Relaxed crystal structures

LiMnSb (P63mc), relaxed in r2SCAN+rVV10:
{"group": "P6_3mc", "cell": {"a": 4.524, "c": 7.159}, "sites": [["Li", "2a", 0, 0, 0.17], ["Mn", "2b", "1/3", "2/3", -0.0423], ["Sb", "2b", "1/3", "2/3", 0.3456]]}
